Relaxed structures from a DFT study of the aqueous cleavage of the Si-Ge bond of SiH(GeH3)F-GeH3 (a cluster model of SiGe) by OH⁻; 3 further explicit waters

They can include metastable forms and fragments. Learned potentials proposed many of the starting structures.

The reactants' complex (1 F, 2 Ge, 14 H, 4 O and 1 Si atoms, charge -1, singlet), relaxed in B3LYP-D4 in a continuum of water:
22
pbc="F F F"
F -1.435 2.556 -1.676
Si -0.84 1.109 -1.079
Ge -2.758 -0.314 -1.069
Ge 0.895 0.547 -2.624
O 2.398 -0.367 1.088
O 1.473 0.473 3.274
O 0.066 -1.016 0.021
O -0.879 -0.591 2.721
H -0.362 1.527 0.257
H -3.932 0.336 -1.838
H -2.439 -1.663 -1.746
H -3.239 -0.606 0.368
H 0.702 -0.885 -3.165
H 2.285 0.617 -1.956
H 0.902 1.513 -3.831
H 2.768 0.392 0.614
H 2.056 0.005 2.017
H 1.931 0.038 4.007
H 0.988 -0.816 0.368
H 0.148 -1.812 -0.524
H 0.014 -0.194 2.984
H -0.742 -0.849 1.79

The products' complex (1 F, 2 Ge, 14 H, 4 O and 1 Si atoms, charge -1, singlet), relaxed in B3LYP-D4 in a continuum of water:
22
pbc="F F F"
F 0.578 -1.556 -3.382
Si 0.26 -0.487 -2.159
Ge -2.125 -0.599 -1.889
Ge -0.857 1.974 1.103
O 1.077 -0.861 -0.853
O 0.077 -2.181 1.183
O 2.683 0.712 0.504
O 1.844 -0.693 2.799
H 0.656 0.817 -2.766
H -2.858 -0.932 -3.212
H -2.71 0.743 -1.389
H -2.54 -1.676 -0.86
H 0.119 2.403 2.213
H -2.131 2.835 1.185
H -0.194 2.183 -0.269
H 0.423 -1.694 0.371
H -1.226 0.495 1.282
H -0.822 -1.841 1.304
H 2.297 1.6 0.488
H 2.067 0.151 -0.064
H 1.186 -1.26 2.337
H 2.195 -0.131 2.073

An intermediate (1 F, 2 Ge, 14 H, 4 O and 1 Si atoms, charge -1, singlet), relaxed in B3LYP-D4 in a continuum of water:
22
pbc="F F F"
F -0.132 1.993 1.551
Si -1.168 0.878 0.591
Ge -0.25 -1.022 1.751
Ge -2.601 -0.593 -0.878
O -0.46 1.512 -0.83
O 0.896 -0.325 -2.341
O 2.833 -0.596 -0.403
O 2.6 1.771 1.089
H -2.376 1.527 1.178
H -1.381 -1.788 2.488
H 0.845 -0.734 2.812
H 0.361 -2.051 0.766
H -3.488 0.158 -1.931
H -3.659 -1.451 -0.105
H -1.882 -1.669 -1.763
H 0.194 2.208 -0.656
H 0.312 -1.099 -2.388
H 0.36 0.351 -1.858
H 2.147 -0.558 -1.115
H 2.536 -1.312 0.179
H 1.649 1.86 1.299
H 2.661 0.939 0.566

An intermediate (1 F, 2 Ge, 14 H, 4 O and 1 Si atoms, charge -1, singlet), relaxed in B3LYP-D4 in a continuum of water:
22
pbc="F F F"
F 2.198 -2.483 -1.436
Si 1.09 -1.305 -1.168
Ge -0.245 -2.05 0.671
Ge -2.684 0.426 -1.538
O 1.89 0.085 -0.838
O 0.016 2.298 -0.652
O 0.07 1.788 2.044
O 2.454 0.511 1.703
H 0.418 -1.126 -2.469
H -1.17 -0.931 1.179
H -1.102 -3.267 0.27
H 0.688 -2.475 1.825
H -2.379 -1.138 -1.706
H -3.691 0.488 -2.787
H -3.848 0.198 -0.458
H -0.584 1.087 2.192
H 0.729 1.66 -0.857
H -0.807 1.833 -0.967
H 3.175 1.138 1.865
H -0.025 2.015 1.083
H 2.186 0.249 0.11
H 1.621 0.999 1.935

An intermediate (1 F, 2 Ge, 14 H, 4 O and 1 Si atoms, charge -1, singlet), relaxed in B3LYP-D4 in a continuum of water:
22
pbc="F F F"
F 2.658 2.409 -0.651
Si 1.611 1.235 0.026
Ge 0.35 0.751 -1.95
Ge 0.599 2.611 1.696
O 0.413 -0.331 1.009
O -1.822 -2.692 -0.561
O 0.665 -2.79 -0.027
O -2.238 -0.482 0.642
H 2.678 0.289 0.422
H -1.148 1.07 -1.748
H 0.835 1.59 -3.157
H 0.444 -0.737 -2.355
H 1.108 2.257 3.112
H 0.888 4.113 1.467
H -0.935 2.431 1.71
H 0.622 -1.241 0.649
H -2.307 -3.426 -0.157
H -2.129 -1.391 0.146
H 1.129 -2.742 -0.876
H -0.35 -2.807 -0.268
H -0.581 -0.273 0.917
H -2.488 0.154 -0.045
